Relaxed structures from a DFT study of the aqueous equilibrium [Fe(C2H3N3)(H2O)5]³⁺ + C2H3N3 ⇌ [Fe(C2H3N3)2(H2O)4]³⁺ + H2O; ligand, in any protonation state: 1,2,4-triazole

They can include metastable forms and fragments. Learned potentials proposed many of the starting structures.

A dissolved species (4 C, 1 Fe, 14 H, 6 N and 4 O atoms, charge +3, sextet), relaxed in B3LYP-D4 in a continuum of water:
29
pbc="F F F"
Fe 0.061 -0.066 -0.135
C 1.751 2.384 -1.086
N 1.6 3.715 -1.212
C 0.339 4.011 -0.785
N -0.265 2.913 -0.411
N 0.624 1.891 -0.602
H 2.646 1.821 -1.339
H -0.081 5.015 -0.767
C -0.968 -3.306 2.225
N -1.53 -3.785 1.079
C -1.317 -2.86 0.126
N -0.653 -1.857 0.673
N -0.433 -2.134 1.994
H -0.975 -3.833 3.177
H -1.638 -2.932 -0.911
O -0.658 -0.566 -1.986
O 0.853 0.167 1.753
O 1.866 -0.784 -0.771
O -1.75 0.831 0.274
H 2.299 4.375 -1.562
H -2.018 -4.676 0.962
H -1.522 -0.207 -2.254
H -0.071 -0.524 -2.762
H 0.52 -0.58 2.317
H 0.684 1 2.227
H 1.892 -1.493 -1.439
H 2.545 -0.987 -0.104
H -1.63 1.813 0.186
H -2.173 0.655 1.133

A dissolved species (4 C, 1 Fe, 16 H, 6 N and 5 O atoms, charge +3, sextet), relaxed in B3LYP-D4 in a continuum of water:
32
pbc="F F F"
Fe 0.051 -0.027 -0.91
C -3.26 0.385 1.535
N -3.182 -0.974 1.615
C -2.126 -1.346 0.872
N -1.583 -0.256 0.357
N -2.296 0.836 0.775
H -4.017 0.985 2.038
H -1.786 -2.369 0.725
C 3.442 0.89 1.409
N 2.562 0.936 2.446
C 1.341 0.684 1.929
N 1.479 0.495 0.633
N 2.797 0.621 0.299
H 4.513 1.055 1.506
H 0.412 0.646 2.494
O 1.738 0.151 -2.069
O 0.771 -1.927 -0.072
O -0.781 -1.712 -2.069
O -0.994 0.838 -2.574
O -0.358 2.116 -0.52
H -3.804 -1.594 2.138
H 2.779 1.125 3.426
H 1.939 -0.532 -2.731
H 2.529 0.259 -1.477
H 1.71 -2.008 0.161
H 0.555 -2.694 -0.628
H -1.676 -1.558 -2.417
H -0.241 -1.964 -2.838
H -0.829 1.795 -2.631
H -0.831 0.468 -3.458
H 0.32 2.584 -0.007
H -1.173 2.092 0.046

A dissolved species (4 C, 1 Fe, 14 H, 6 N and 4 O atoms, charge +3, sextet), relaxed in B3LYP-D4 in a continuum of water:
29
pbc="F F F"
Fe -0.021 -0.003 -0.999
C -0.95 -2.105 1.101
N -0.39 -3.017 1.916
C 0.955 -2.969 1.697
N 1.22 -2.068 0.786
N 0.02 -1.526 0.414
H -2.013 -1.887 1.027
H 1.681 -3.594 2.213
C -0.879 2.973 1.726
N 0.475 3.025 1.884
C 0.999 2.109 1.05
N 0 1.524 0.411
N -1.183 2.065 0.834
H -1.583 3.601 2.269
H 2.058 1.893 0.929
O 2.02 -0.18 -0.903
O -2.055 0.174 -0.815
O -0.306 -1.404 -2.489
O 0.198 1.404 -2.498
H -0.883 -3.628 2.571
H 0.995 3.642 2.511
H 2.245 -0.956 -0.329
H 2.523 -0.252 -1.734
H -2.597 0.24 -1.62
H -2.256 0.95 -0.232
H 0.14 -2.267 -2.435
H -0.326 -1.152 -3.429
H 0.17 1.151 -3.437
H -0.261 2.259 -2.419

A dissolved species (4 C, 1 Fe, 14 H, 6 N and 4 O atoms, charge +3, sextet), relaxed in B3LYP-D4 in a continuum of water:
29
pbc="F F F"
Fe -0.674 -0.552 -0.805
C -0.237 -0.871 3.424
N 1.026 -1.231 3.151
C 1.177 -1.238 1.8
N 0.041 -0.894 1.243
N -0.819 -0.671 2.26
H -0.694 -0.766 4.407
H 2.095 -1.489 1.273
C -0.34 2.51 -0.314
N 0.599 3.466 -0.447
C 1.705 2.858 -0.963
N 1.462 1.584 -1.143
N 0.174 1.369 -0.734
H -1.345 2.661 0.072
H 2.638 3.372 -1.184
O -2.278 -0.162 0.008
O 1.31 -1.083 -1.39
O -1.257 -0.248 -2.792
O -1.04 -2.595 -1.079
H 1.746 -1.458 3.844
H -1.784 -0.384 2.039
H 0.499 4.454 -0.206
H -3.048 0.149 -0.496
H 1.414 -1.612 -2.198
H 1.805 -0.239 -1.524
H -1.44 -1.051 -3.31
H -0.698 0.316 -3.354
H -1.748 -2.985 -0.538
H -0.29 -3.214 -1.043

A dissolved species (4 C, 1 Fe, 14 H, 6 N and 4 O atoms, charge +3, sextet), relaxed in B3LYP-D4 in a continuum of water:
29
pbc="F F F"
Fe -0.891 -0.111 -0.766
C 0.955 0.335 3.181
N -0.323 0.277 3.593
C -1.105 0.124 2.494
N -0.342 0.087 1.426
N 0.93 0.219 1.872
H 1.838 0.455 3.807
H -2.189 0.047 2.503
C 3.302 0.079 -1.173
N 2.976 -0.063 -2.485
C 1.632 -0.143 -2.544
N 1.155 -0.052 -1.317
N 2.207 0.087 -0.454
H 4.319 0.171 -0.796
H 1.048 -0.261 -3.454
O -1.423 -0.264 -2.505
O -0.986 1.978 -0.655
O -2.853 -0.145 0.055
O -0.793 -2.162 -0.356
H -1.067 -2.504 0.512
H -2.36 -0.328 -2.755
H -3.425 0.594 -0.215
H -1.306 2.411 0.155
H 1.705 0.206 1.132
H 3.622 -0.102 -3.276
H -1.426 2.423 -1.4
H -1.198 -2.742 -1.023
H -0.644 0.34 4.564
H -3.359 -0.957 -0.121

A dissolved species (4 C, 1 Fe, 14 H, 6 N and 4 O atoms, charge +3, sextet), relaxed in B3LYP-D4 in a continuum of water:
29
pbc="F F F"
Fe -1.438 -0.531 -0.191
C 0.752 3.198 0.196
N 1.137 2.786 1.414
C 0.549 1.58 1.649
N -0.182 1.248 0.614
N -0.043 2.258 -0.272
H 1.037 4.122 -0.304
H 0.675 0.993 2.556
C 2.619 -1.997 -0.681
N 2.46 -1.512 -1.921
C 1.206 -0.991 -2.007
N 0.596 -1.147 -0.858
N 1.483 -1.769 -0.052
H 3.504 -2.484 -0.273
H 0.785 -0.52 -2.892
O -1.61 0.65 -1.638
O -2.325 -2.087 -0.647
O -3.003 0.276 1.008
O -0.698 -1.521 1.635
H 1.761 3.293 2.048
H -0.554 2.167 -1.169
H 3.162 -1.535 -2.667
H 1.211 -1.991 0.915
H -2.161 0.387 -2.39
H -2.77 -2.123 -1.509
H -2.787 1.016 1.6
H -3.471 -0.374 1.559
H -1.163 -2.359 1.801
H -0.732 -1.033 2.476

A dissolved species (4 C, 1 Fe, 14 H, 6 N and 4 O atoms, charge +3, sextet), relaxed in B3LYP-D4 in a continuum of water:
29
pbc="F F F"
Fe -0.337 0.915 0.275
C -1.946 -1.751 -2.44
N -0.828 -1.47 -3.168
C -0.121 -0.569 -2.461
N -0.786 -0.315 -1.348
N -1.934 -1.057 -1.331
H -2.72 -2.45 -2.753
H 0.83 -0.134 -2.759
C 2.891 -1.388 1.403
N 1.958 -2.121 2.075
C 0.771 -1.526 1.865
N 0.977 -0.472 1.094
N 2.31 -0.382 0.802
H 3.954 -1.622 1.382
H -0.186 -1.86 2.26
O -0.151 2.047 2.003
O 1.346 1.612 -0.675
O -2.002 0.059 1.062
O -1.334 2.529 -0.541
H -0.573 -1.862 -4.077
H 2.126 -2.961 2.634
H 0.601 1.906 2.604
H -0.29 3.008 1.939
H 1.554 2.562 -0.629
H 2.125 1.108 -0.324
H -2.46 -0.49 0.374
H -2.66 0.587 1.547
H -0.879 3.389 -0.589
H -2.238 2.706 -0.223

A dissolved species (4 C, 1 Fe, 14 H, 6 N and 4 O atoms, charge +3, sextet), relaxed in B3LYP-D4 in a continuum of water:
29
pbc="F F F"
Fe 0.139 -0.052 -0.249
C 2.416 1.52 3.018
N 1.347 1.201 3.763
C 0.414 0.651 2.942
N 0.881 0.625 1.717
N 2.118 1.165 1.784
H 3.344 1.978 3.357
H -0.563 0.291 3.257
C -2.548 -1.637 -2.991
N -1.535 -1.433 -3.88
C -0.512 -0.899 -3.185
N -0.889 -0.784 -1.926
N -2.17 -1.247 -1.799
H -3.515 -2.06 -3.253
H 0.453 -0.616 -3.599
O -0.719 1.858 -0.48
O -1.658 -0.596 0.753
O 1.722 0.439 -1.03
O 0.82 -1.966 0.255
H 1.257 1.35 4.773
H 2.688 1.244 0.932
H -1.547 -1.643 -4.88
H -1.454 2.092 0.111
H -0.103 2.61 -0.464
H -2.271 -0.921 0.048
H -2.139 0.078 1.261
H 1.812 1.214 -1.609
H 1.784 -2.075 0.334
H 0.429 -2.387 1.039

A dissolved species (4 C, 1 Fe, 14 H, 6 N and 4 O atoms, charge +3, sextet), relaxed in B3LYP-D4 in a continuum of water:
29
pbc="F F F"
Fe -0.199 -0.423 -0.11
C 3.843 -1.094 1.251
N 3.637 -2.311 0.727
C 2.383 -2.332 0.201
N 1.819 -1.164 0.389
N 2.735 -0.413 1.038
H 4.742 -0.735 1.751
H 1.928 -3.186 -0.296
C -3.879 1.714 0.083
N -3.586 2.162 -1.147
C -2.388 1.628 -1.512
N -1.945 0.869 -0.541
N -2.877 0.934 0.434
H -4.764 1.945 0.675
H -1.886 1.81 -2.46
O 0.686 1.41 0.821
O -1.006 -0.731 1.561
O 0.631 0.515 -1.873
O -0.629 -1.903 -1.139
H 0.221 1.694 1.626
H -1.294 -1.644 1.723
H 0.847 -0.1 -2.593
H -1.132 -2.611 -0.706
H 4.309 -3.084 0.728
H -2.701 0.395 1.298
H 1.404 1.096 -1.779
H -4.166 2.794 -1.707
H 0.77 2.206 0.27
H 2.495 0.557 1.286

A dissolved species (4 C, 1 Fe, 14 H, 6 N and 4 O atoms, charge +3, sextet), relaxed in B3LYP-D4 in a continuum of water:
29
pbc="F F F"
Fe -0.328 -0.225 0.905
C -2.276 0.668 -2.616
N -1.87 1.943 -2.352
C -1.188 1.903 -1.194
N -1.182 0.65 -0.772
N -1.866 -0.13 -1.663
H -2.854 0.379 -3.492
H -0.727 2.754 -0.698
C 3.565 0.115 -0.44
N 3.278 -1.028 -1.126
C 2.007 -1.351 -0.825
N 1.542 -0.44 0.011
N 2.52 0.485 0.256
H 4.525 0.626 -0.477
H 1.465 -2.213 -1.207
O -0.986 -1.97 0.054
O 0.241 -1.355 2.541
O -2.059 0.226 1.958
O 0.478 1.511 1.589
H -2.051 2.773 -2.922
H 3.904 -1.543 -1.747
H -1.476 -2.612 0.596
H -1.535 -1.745 -0.74
H -0.396 -1.988 2.918
H 0.638 -0.877 3.292
H -2.908 0.318 1.492
H -2.238 -0.251 2.787
H 0.331 1.82 2.499
H 1.444 1.555 1.374

A dissolved species (4 C, 1 Fe, 14 H, 6 N and 4 O atoms, charge +3, sextet), relaxed in B3LYP-D4 in a continuum of water:
29
pbc="F F F"
Fe -0.633 -0.573 -0.856
C -0.26 -0.812 3.386
N 0.998 -1.206 3.138
C 1.165 -1.249 1.789
N 0.045 -0.894 1.209
N -0.823 -0.627 2.209
H -0.726 -0.672 4.36
H 2.084 -1.533 1.28
C -0.329 2.477 -0.235
N 0.595 3.453 -0.343
C 1.698 2.882 -0.903
N 1.469 1.613 -1.132
N 0.192 1.363 -0.711
H -1.329 2.598 0.176
H 2.621 3.418 -1.119
O -2.276 -0.184 -0.141
O 1.333 -1.031 -1.5
O -1.177 -0.275 -2.852
O -0.915 -2.65 -1.025
H 1.704 -1.432 3.846
H -1.779 -0.325 1.976
H 0.485 4.428 -0.062
H -2.935 0.384 -0.571
H 1.456 -1.547 -2.315
H 1.821 -0.179 -1.606
H -2.09 -0.504 -3.095
H -0.601 -0.671 -3.529
H -1.648 -3.026 -0.508
H -0.146 -3.225 -0.867

A dissolved species (4 C, 1 Fe, 14 H, 6 N and 4 O atoms, charge +3, sextet), relaxed in B3LYP-D4 in a continuum of water:
29
pbc="F F F"
Fe -0.675 -0.561 -0.805
C -0.236 -0.872 3.426
N 1.025 -1.238 3.153
C 1.175 -1.251 1.803
N 0.041 -0.904 1.244
N -0.818 -0.673 2.261
H -0.692 -0.76 4.409
H 2.091 -1.508 1.276
C -0.344 2.503 -0.32
N 0.596 3.459 -0.452
C 1.704 2.849 -0.959
N 1.463 1.574 -1.136
N 0.173 1.36 -0.733
H -1.351 2.655 0.06
H 2.638 3.363 -1.178
O -2.275 -0.161 0.016
O 1.312 -1.091 -1.383
O -1.272 -0.274 -2.788
O -1.037 -2.6 -1.095
H 1.744 -1.467 3.847
H -1.781 -0.382 2.038
H 0.494 4.448 -0.217
H -3.049 0.134 -0.489
H 1.42 -1.618 -2.191
H 1.806 -0.246 -1.514
H -1.163 -1.032 -3.389
H -0.941 0.506 -3.266
H -1.759 -2.991 -0.574
H -0.29 -3.222 -1.046

A dissolved species with 12 outer waters (4 C, 1 Fe, 38 H, 6 N and 16 O atoms, charge +3, sextet), relaxed in B3LYP-D4 in a continuum of water:
65
pbc="F F F"
Fe 0.16 0.178 -0.169
C 1.462 -0.94 3.838
N 2.24 -1.784 3.143
C 1.985 -1.563 1.831
N 1.08 -0.619 1.706
N 0.764 -0.24 2.967
H 1.414 -0.844 4.921
H 2.459 -2.091 1.007
C 1.285 2.934 0.79
N 2.345 3.74 0.589
C 3.143 3.094 -0.305
N 2.608 1.945 -0.643
N 1.435 1.848 0.052
H 0.45 3.145 1.454
H 4.085 3.491 -0.676
O -1.295 0.935 0.667
O 1.943 -0.68 -1.018
O -0.334 0.707 -2.073
O -0.66 -1.753 -0.446
H 2.923 -2.489 3.547
H 0.027 0.547 3.154
H 2.518 4.674 1.031
H -2.222 0.814 0.348
H 1.801 -1.381 -1.697
H 2.516 0.028 -1.369
H -1.239 1.117 -2.222
H -0.21 0.068 -2.83
H -0.74 -2.303 0.386
H -0.151 -2.284 -1.114
O -1.016 1.645 3.216
H -1.785 1.339 3.756
H -1.276 1.518 2.266
O -3.059 -0.826 -3.967
H -3.718 -1.158 -4.593
H -3.227 -1.293 -3.112
O -2.753 1.633 -2.636
H -3.262 1.43 -1.821
H -2.976 0.891 -3.24
O 0.737 -0.135 -6.515
H 1.156 0.738 -6.45
H 1.44 -0.717 -6.847
O -3.089 0.746 4.795
H -3.643 0.089 4.345
H -3.709 1.445 5.058
O 0.862 -2.677 -2.458
H 0.426 -2.205 -3.215
H 1.12 -3.557 -2.769
O -3.837 0.599 -0.303
H -4.642 0.707 0.226
H -3.827 -0.335 -0.625
O -0.33 -0.993 -4.136
H -1.312 -1.002 -4.235
H 0.049 -0.683 -4.994
O -0.979 -3.181 1.779
H -0.169 -3.651 2.037
H -1.164 -2.589 2.526
O -3.266 -1.814 -1.421
H -3.662 -2.67 -1.201
H -2.34 -1.847 -1.081
O 2.755 6.201 1.782
H 3.519 6.221 2.38
H 2.919 6.922 1.152
O 3.982 -3.606 4.108
H 3.572 -4.255 4.702
H 4.714 -3.227 4.621

A dissolved species with 12 outer waters (4 C, 1 Fe, 38 H, 6 N and 16 O atoms, charge +3, sextet), relaxed in B3LYP-D4 in a continuum of water:
65
pbc="F F F"
Fe -0.327 0.246 0.182
C 1.633 2.642 0.495
N 1.756 3.941 0.168
C 0.591 4.286 -0.441
N -0.215 3.253 -0.491
N 0.445 2.213 0.104
H 2.391 2.047 0.995
H 0.372 5.281 -0.826
C -1.147 -3.545 1.761
N -1.945 -3.669 0.667
C -1.823 -2.516 -0.02
N -0.984 -1.729 0.627
N -0.555 -2.373 1.755
H -1.027 -4.314 2.522
H -2.345 -2.281 -0.946
O -0.735 0.189 -1.76
O 0.168 0.185 2.181
O 1.511 -0.561 -0.367
O -2.236 0.866 0.538
H 2.585 4.559 0.35
H -2.539 -4.493 0.407
H -1.582 0.448 -2.236
H -0.165 -0.385 -2.345
H 0.101 -0.751 2.481
H 0.994 0.587 2.622
H 1.458 -1.024 -1.241
H 1.882 -1.235 0.296
H -2.607 1.613 -0.01
H -2.405 1.067 1.504
O 0.917 -1.539 -2.83
H 1.432 -1.393 -3.638
H 0.281 -2.285 -3.018
O 4.224 -0.258 2.196
H 5.113 -0.369 2.566
H 4.342 0.086 1.274
O -0.994 -3.356 -3.275
H -1.027 -4.039 -2.587
H -1.829 -2.84 -3.162
O 2.232 1.078 3.446
H 3.034 0.669 3.03
H 2.366 2.037 3.391
O 4.167 0.526 -0.418
H 3.22 0.3 -0.524
H 4.216 1.482 -0.572
O 2.489 -2.23 1.368
H 3.124 -1.643 1.842
H 1.742 -2.379 1.972
O -2.873 2.862 -1.087
H -1.929 3.162 -0.967
H -3.443 3.599 -0.821
O 3.892 5.613 0.626
H 4.7 5.374 0.144
H 4.165 5.665 1.556
O -2.951 0.91 -2.957
H -3.098 1.702 -2.384
H -2.797 1.253 -3.852
O -2.334 1.185 3.164
H -1.385 0.949 3.168
H -2.373 2.094 3.499
O -3.496 -5.859 0.027
H -3.27 -6.271 -0.822
H -4.443 -5.657 -0.042
O -3.316 -1.9 -2.894
H -3.285 -0.921 -2.933
H -4.062 -2.156 -3.458
